Relaxed structures from a DFT study of a free-standing 1.75 nm thick (0001) film of MoP (P-6m2); 11 atomic layers, both faces Mo-terminated, with 5.5 F atoms/nm² adsorbed in an ordered layer on the top face

They can include metastable forms, forms that only their symmetry keeps from distorting, and reference structures, such as a clean host or a free molecule. Many lattices were held, and may come from another functional.

A film (1 F, 12 Mo and 10 P atoms), relaxed in PBEsol:
23
Lattice="4.8539 2.8024 0 -1.618 2.8024 0 0 0 30.9" pbc="T T F"
Mo 1.605 2.812 7.65
Mo 4.843 2.813 7.651
P 1.606 0.944 9.034
P 3.224 3.746 9.034
Mo 1.604 2.812 10.698
Mo 4.841 2.813 10.697
P 1.603 0.945 12.26
P 3.221 3.747 12.261
Mo 1.602 2.813 13.862
Mo 4.84 2.814 13.862
P 1.603 0.946 15.442
P 3.219 3.747 15.439
Mo 1.601 2.814 17.025
Mo 4.838 2.814 17.023
P 1.593 0.942 18.623
P 3.227 3.754 18.617
Mo 1.625 2.829 20.188
Mo 4.813 2.802 20.198
P 1.604 0.95 21.741
P 3.213 3.748 21.93
Mo 1.518 2.769 23.245
Mo 0.087 0.074 23.259
F 1.617 0.938 24.666

A film (1 F, 12 Mo and 10 P atoms), relaxed in PBEsol:
23
Lattice="4.8539 2.8024 0 -1.618 2.8024 0 0 0 30.9" pbc="T T F"
Mo -0.003 0.009 7.626
Mo 1.614 2.811 7.627
P 1.615 0.943 9.011
P 3.233 3.746 9.01
Mo -0.005 0.008 10.674
Mo 1.615 2.811 10.675
P 1.614 0.943 12.237
P 3.232 3.745 12.238
Mo -0.004 0.009 13.838
Mo 1.615 2.812 13.841
P 1.612 0.942 15.417
P 3.235 3.747 15.42
Mo -0.001 0.011 17
Mo 1.616 2.812 17.002
P 1.631 0.953 18.603
P 3.222 3.739 18.596
Mo 0.026 0.026 20.144
Mo 1.6 2.803 20.188
P 3.262 3.763 21.696
P 1.573 0.919 21.945
Mo 4.654 2.698 23.199
Mo 1.806 2.922 23.242
F 3.277 1.903 24.71

A film (1 F, 12 Mo and 10 P atoms), relaxed in r2SCAN:
23
Lattice="4.8539 2.8024 0 -1.618 2.8024 0 0 0 30.9" pbc="T T F"
Mo -0.003 0.009 7.559
Mo 1.615 2.812 7.56
P 1.615 0.944 8.951
P 3.234 3.746 8.951
Mo -0.003 0.009 10.636
Mo 1.616 2.812 10.638
P 1.616 0.944 12.21
P 3.235 3.747 12.21
Mo -0.002 0.01 13.824
Mo 1.617 2.813 13.828
P 1.615 0.944 15.415
P 3.237 3.748 15.417
Mo 0.002 0.012 17.008
Mo 1.618 2.813 17.016
P 1.632 0.953 18.63
P 3.227 3.742 18.613
Mo 0.022 0.023 20.176
Mo 1.614 2.811 20.224
P 3.274 3.769 21.746
P 1.575 0.92 22
Mo 4.658 2.7 23.253
Mo 1.825 2.933 23.303
F 3.2 1.859 24.771

A film (1 F, 12 Mo and 10 P atoms), relaxed in PBEsol:
23
Lattice="4.8539 2.8024 0 -1.618 2.8024 0 0 0 30.9" pbc="T T F"
Mo -0.003 0.009 7.661
Mo 1.616 2.812 7.662
P 1.616 0.944 9.044
P 3.235 3.747 9.045
Mo 0.001 0.011 10.709
Mo 1.618 2.813 10.709
P 1.619 0.946 12.273
P 3.238 3.749 12.272
Mo 0.003 0.013 13.873
Mo 1.621 2.815 13.873
P 1.621 0.946 15.455
P 3.239 3.749 15.455
Mo 0.005 0.014 17.036
Mo 1.624 2.817 17.034
P 1.629 0.952 18.637
P 3.237 3.748 18.634
Mo 0.011 0.017 20.195
Mo 1.623 2.816 20.203
P 3.262 3.763 21.839
P 1.602 0.936 21.879
Mo 1.659 2.837 23.235
Mo 4.817 2.792 23.336
F 4.765 2.762 25.227

A film (1 F, 12 Mo and 10 P atoms), relaxed in r2SCAN:
23
Lattice="4.8539 2.8024 0 -1.618 2.8024 0 0 0 30.9" pbc="T T F"
Mo 0.001 0.012 7.59
Mo 1.619 2.814 7.591
P 1.619 0.946 8.981
P 3.237 3.748 8.981
Mo 0.002 0.012 10.668
Mo 1.619 2.814 10.668
P 1.62 0.946 12.243
P 3.238 3.748 12.242
Mo 0.003 0.012 13.858
Mo 1.62 2.815 13.858
P 1.621 0.947 15.453
P 3.239 3.749 15.453
Mo 0.005 0.014 17.047
Mo 1.622 2.815 17.045
P 1.628 0.95 18.665
P 3.235 3.747 18.661
Mo 0.01 0.016 20.231
Mo 1.62 2.814 20.237
P 1.603 0.936 21.948
P 3.26 3.761 21.884
Mo 1.675 2.846 23.297
Mo 4.801 2.783 23.39
F 4.764 2.761 25.292
